Relaxed structures from a DFT study of CH2CH adsorbed on Ni/Si-terminated NiSi(010) (axes b < a < c)

They can include metastable forms and reference structures, such as a clean host or a free molecule. Learned potentials proposed many of the starting structures, and made any amorphous part.

A slab (C2H3Ni40Si40), relaxed in rev-vdW-DF2 with the first 32 atoms held:
85
Lattice="11.2008 0 0 -5.6004 10.3126 0 0 0 22.5" pbc="T T F"
Ni 1.742 0.04 6
Ni 7.342 0.04 6
Si -0.473 0.931 6
Si 5.128 0.931 6
Ni 1.058 2.618 6
Ni 6.659 2.618 6
Si 3.273 3.509 6
Si 8.873 3.509 6
Ni 1.742 5.196 6
Ni 7.343 5.196 6
Si -0.473 6.087 6
Si 5.128 6.087 6
Ni 1.058 7.774 6
Ni 6.659 7.774 6
Si -2.328 8.666 6
Si 3.273 8.666 6
Si 2.328 1.647 7.682
Si 7.928 1.647 7.682
Ni -1.058 2.538 7.682
Ni 4.542 2.538 7.682
Si 0.473 4.225 7.682
Si 6.073 4.225 7.682
Ni -1.742 5.117 7.682
Ni 3.858 5.117 7.682
Si -3.273 6.803 7.682
Si 2.328 6.803 7.682
Ni -1.058 7.695 7.682
Ni 4.542 7.695 7.682
Si 0.473 9.382 7.682
Si 6.073 9.382 7.682
Ni -1.742 10.273 7.682
Ni 3.858 10.273 7.682
Si 5.121 0.943 9.344
Ni 1.044 2.623 9.34
Ni 6.655 2.621 9.339
Si 3.253 3.527 9.346
Si 8.858 3.517 9.339
Si -0.45 6.104 9.345
Ni 6.645 7.785 9.346
Si -2.354 8.68 9.327
Ni 1.73 0.049 9.358
Ni 7.348 0.045 9.363
Si -0.474 0.902 9.372
Ni 1.756 5.219 9.373
Ni 7.336 5.208 9.381
Si 5.131 6.077 9.354
Ni 1.081 7.795 9.398
Si 3.278 8.685 9.35
Si 2.299 1.646 11.036
Si 7.958 1.622 11.02
Ni -1.066 2.524 10.985
Ni 4.498 2.542 11.003
Si 0.448 4.212 11.014
Si 6.041 4.192 11.017
Ni -1.726 5.128 10.995
Si -3.262 6.841 11.034
Ni -1.09 7.717 10.981
Ni 4.544 7.682 10.982
Si 0.408 9.429 11.01
Ni -1.762 10.293 11.018
Ni 3.886 5.127 11.085
Si 2.391 6.823 11.083
Si 6.095 9.345 11.081
Ni 3.894 10.237 11.116
Ni 6.669 2.63 12.542
Ni 1.716 5.223 12.546
Ni 7.378 5.185 12.458
Ni 1.009 7.85 12.476
Ni 1.742 0.102 12.615
Ni 7.286 0.09 12.551
Ni 1.034 2.667 12.585
Si 8.818 3.458 12.636
Si -0.391 6.094 12.598
Si -0.396 0.939 12.68
Si 5.154 0.936 12.68
Si 3.163 3.472 12.66
Si 5.252 5.998 12.735
Ni 6.676 7.789 12.664
Si -2.421 8.652 12.652
Si 3.159 8.654 12.735
C 5.234 7.227 14.085
C 4.073 8.153 14.338
H 4.411 9.089 14.823
H 5.843 6.988 14.97
H 3.328 7.702 15.021

A slab (C2H3Ni40Si40), relaxed in rev-vdW-DF2 with the first 32 atoms held:
85
Lattice="11.2008 0 0 -5.6004 10.3126 0 0 0 22.5" pbc="T T F"
Ni 1.742 0.04 6
Ni 7.342 0.04 6
Si -0.473 0.931 6
Si 5.128 0.931 6
Ni 1.058 2.618 6
Ni 6.659 2.618 6
Si 3.273 3.509 6
Si 8.873 3.509 6
Ni 1.742 5.196 6
Ni 7.343 5.196 6
Si -0.473 6.087 6
Si 5.128 6.087 6
Ni 1.058 7.774 6
Ni 6.659 7.774 6
Si -2.328 8.666 6
Si 3.273 8.666 6
Si 2.328 1.647 7.682
Si 7.928 1.647 7.682
Ni -1.058 2.538 7.682
Ni 4.542 2.538 7.682
Si 0.473 4.225 7.682
Si 6.073 4.225 7.682
Ni -1.742 5.117 7.682
Ni 3.858 5.117 7.682
Si -3.273 6.803 7.682
Si 2.328 6.803 7.682
Ni -1.058 7.695 7.682
Ni 4.542 7.695 7.682
Si 0.473 9.382 7.682
Si 6.073 9.382 7.682
Ni -1.742 10.273 7.682
Ni 3.858 10.273 7.682
Si -0.458 0.947 9.343
Ni 1.062 2.637 9.342
Si 8.875 3.508 9.343
Ni 1.756 5.203 9.341
Ni 7.352 5.193 9.334
Si -0.457 6.103 9.35
Si 5.149 6.101 9.34
Ni 1.748 0.046 9.356
Ni 7.329 0.051 9.404
Si 5.125 0.939 9.355
Ni 6.654 2.624 9.366
Si 3.28 3.504 9.36
Ni 1.049 7.794 9.37
Ni 6.665 7.793 9.386
Si -2.331 8.66 9.354
Si 3.263 8.681 9.356
Si 2.338 1.657 11.015
Si 7.969 1.685 11.035
Ni -1.054 2.55 11.025
Si 0.488 4.218 11.029
Si 6.065 4.215 11.025
Ni -1.713 5.106 11.003
Ni 3.886 5.119 10.993
Si -3.258 6.754 11.016
Si 2.361 6.793 11.016
Ni 4.532 7.707 11.017
Ni -1.74 10.258 10.995
Ni 3.888 10.302 11.029
Ni 4.523 2.521 11.076
Ni -1.101 7.689 11.081
Si 0.407 9.377 11.063
Si 6.072 9.414 11.052
Ni 7.326 0.101 12.508
Ni 1.079 7.787 12.537
Ni 6.643 7.79 12.497
Ni 1.829 0.079 12.592
Ni 1.095 2.669 12.577
Ni 6.674 2.666 12.578
Ni 1.767 5.229 12.571
Ni 7.331 5.218 12.576
Si -0.363 6.034 12.639
Si 3.173 8.673 12.621
Si -0.337 0.923 12.662
Si 5.179 0.941 12.723
Si 3.236 3.526 12.682
Si 8.815 3.502 12.691
Si 5.19 6.059 12.66
Si -2.434 8.515 12.793
C 3.796 0.16 13.725
H 3.085 0.864 14.202
C -1.62 9.135 14.4
H -0.583 8.826 14.591
H -2.261 8.984 15.277

A slab (C2H3Ni40Si40), relaxed in rev-vdW-DF2 with the first 32 atoms held:
85
Lattice="11.2008 0 0 -5.6004 10.3126 0 0 0 22.5" pbc="T T F"
Ni 1.742 0.04 6
Ni 7.342 0.04 6
Si -0.473 0.931 6
Si 5.128 0.931 6
Ni 1.058 2.618 6
Ni 6.659 2.618 6
Si 3.273 3.509 6
Si 8.873 3.509 6
Ni 1.742 5.196 6
Ni 7.343 5.196 6
Si -0.473 6.087 6
Si 5.128 6.087 6
Ni 1.058 7.774 6
Ni 6.659 7.774 6
Si -2.328 8.666 6
Si 3.273 8.666 6
Si 2.328 1.647 7.682
Si 7.928 1.647 7.682
Ni -1.058 2.538 7.682
Ni 4.542 2.538 7.682
Si 0.473 4.225 7.682
Si 6.073 4.225 7.682
Ni -1.742 5.117 7.682
Ni 3.858 5.117 7.682
Si -3.273 6.803 7.682
Si 2.328 6.803 7.682
Ni -1.058 7.695 7.682
Ni 4.542 7.695 7.682
Si 0.473 9.382 7.682
Si 6.073 9.382 7.682
Ni -1.742 10.273 7.682
Ni 3.858 10.273 7.682
Si -0.447 0.911 9.337
Si 5.138 0.928 9.342
Ni 1.056 2.633 9.326
Si 3.239 3.519 9.316
Si 8.855 3.545 9.321
Si 5.148 6.111 9.327
Ni 7.338 0.048 9.366
Ni 1.738 0.056 9.395
Ni 6.668 2.632 9.365
Ni 1.724 5.21 9.364
Ni 7.357 5.216 9.361
Si -0.495 6.063 9.402
Ni 1.035 7.774 9.352
Ni 6.669 7.788 9.366
Si -2.339 8.67 9.356
Si 3.261 8.687 9.351
Ni -1.062 2.534 10.892
Ni 4.538 2.547 10.934
Si 7.969 1.659 11.03
Si 6.038 4.253 10.999
Ni 3.871 5.136 10.962
Si 2.347 6.817 11.011
Ni 4.524 7.701 11.005
Si 0.421 9.368 11.021
Si 6.04 9.378 11.05
Ni -1.769 10.301 11.026
Si 2.336 1.718 11.056
Si 0.506 4.15 11.087
Si -3.265 6.746 11.08
Ni -1.102 7.691 11.054
Ni 3.9 10.305 11.058
Ni -1.7 5.053 11.163
Ni 7.315 0.07 12.515
Ni 6.607 2.659 12.486
Ni 1.636 0.141 12.559
Si 5.194 0.924 12.615
Si 3.323 3.526 12.644
Ni 7.314 5.157 12.591
Ni 1.814 5.252 12.555
Si -0.325 6.096 12.634
Ni 1.083 7.823 12.557
Ni 6.612 7.779 12.562
Si -2.51 8.708 12.618
Si 3.195 8.671 12.633
Si 5.175 6.017 12.674
Si -0.503 1.169 12.773
Ni 1.197 2.726 12.754
Si 8.787 3.342 12.757
C 9.832 2.339 14.033
C -0.023 2.99 14.345
H -0.074 4.075 14.541
H 9.227 1.983 14.883
H 0.496 2.497 15.182

A slab (C2H3Ni40Si40), relaxed in rev-vdW-DF2 with the first 32 atoms held:
85
Lattice="11.2008 0 0 -5.6004 10.3126 0 0 0 22.5" pbc="T T F"
Ni 1.742 0.04 6
Ni 7.342 0.04 6
Si -0.473 0.931 6
Si 5.128 0.931 6
Ni 1.058 2.618 6
Ni 6.659 2.618 6
Si 3.273 3.509 6
Si 8.873 3.509 6
Ni 1.742 5.196 6
Ni 7.343 5.196 6
Si -0.473 6.087 6
Si 5.128 6.087 6
Ni 1.058 7.774 6
Ni 6.659 7.774 6
Si -2.328 8.666 6
Si 3.273 8.666 6
Si 2.328 1.647 7.682
Si 7.928 1.647 7.682
Ni -1.058 2.538 7.682
Ni 4.542 2.538 7.682
Si 0.473 4.225 7.682
Si 6.073 4.225 7.682
Ni -1.742 5.117 7.682
Ni 3.858 5.117 7.682
Si -3.273 6.803 7.682
Si 2.328 6.803 7.682
Ni -1.058 7.695 7.682
Ni 4.542 7.695 7.682
Si 0.473 9.382 7.682
Si 6.073 9.382 7.682
Ni -1.742 10.273 7.682
Ni 3.858 10.273 7.682
Si 5.155 0.936 9.329
Ni 6.677 2.634 9.338
Si 3.248 3.527 9.317
Si 5.172 6.075 9.314
Si -2.349 8.652 9.349
Si 3.248 8.677 9.329
Ni 1.734 0.048 9.369
Ni 7.344 0.048 9.373
Si -0.478 0.954 9.355
Ni 1.038 2.639 9.368
Si 8.905 3.513 9.389
Ni 1.729 5.214 9.361
Ni 7.371 5.21 9.356
Si -0.496 6.094 9.38
Ni 1.053 7.775 9.393
Ni 6.658 7.79 9.36
Ni 4.546 2.557 10.95
Ni 4.536 7.672 10.914
Si 2.388 1.685 10.983
Si 7.933 1.658 11.048
Si 6.098 4.205 11.004
Ni 3.897 5.11 10.971
Si 2.395 6.799 11.05
Si 0.399 9.367 11.021
Si 6.04 9.379 11.035
Ni -1.732 10.264 10.964
Ni 3.871 10.284 11.013
Ni -1.087 2.53 11.143
Si 0.451 4.221 11.053
Ni -1.742 5.134 11.09
Si -3.368 6.812 11.125
Ni -1.131 7.68 11.073
Ni 1.818 0.117 12.452
Ni 7.282 0.07 12.506
Ni 1.119 2.645 12.55
Ni 1.1 7.823 12.52
Si 5.14 0.919 12.636
Ni 6.618 2.643 12.583
Ni 1.794 5.206 12.56
Ni 7.32 5.194 12.607
Si -0.344 0.867 12.727
Si 3.27 3.459 12.681
Si 8.767 3.476 12.736
Si 5.2 5.928 12.653
Si -0.331 6.084 12.665
Si -2.537 8.616 12.664
Si 3.25 8.694 12.652
Ni 6.338 7.902 12.782
C 4.689 8.691 13.881
C 4.881 10.152 14.317
H 4.606 7.996 14.733
H 9.583 0.219 14.842
H -5.456 10.272 14.993
